Relaxed crystal structures

Sn2Nb2O7 (C2/m), relaxed in HSE06:
{"group": "C2/m", "cell": {"a": 8.012, "b": 7.368, "c": 5.425, "beta": 94.46}, "sites": [["Sn", "4g", 0, 0.2693, 0], ["Nb", "4i", 0.2415, 0, 0.4955], ["O", "2c", 0, 0, 0.5], ["O", "4i", 0.3848, 0, 0.7953], ["O", "8j", 0.1991, 0.3157, 0.7015]]}

BaSnTeO6 (P312), relaxed in HSE06:
{"group": "P312", "cell": {"a": 5.341, "c": 5.779}, "sites": [["Ba", "1a", 0, 0, 0], ["Sn", "1d", "1/3", "2/3", 0.5], ["Te", "1f", "2/3", "1/3", 0.5], ["O", "6l", 0.3925, 0.019, 0.691]]}

CaSnTeO6 (P312), relaxed in HSE06:
{"group": "P312", "cell": {"a": 5.27, "c": 5.036}, "sites": [["Ca", "1a", 0, 0, 0], ["Sn", "1d", "1/3", "2/3", 0.5], ["Te", "1f", "2/3", "1/3", 0.5], ["O", "6l", 0.3772, 0.0192, 0.7142]]}
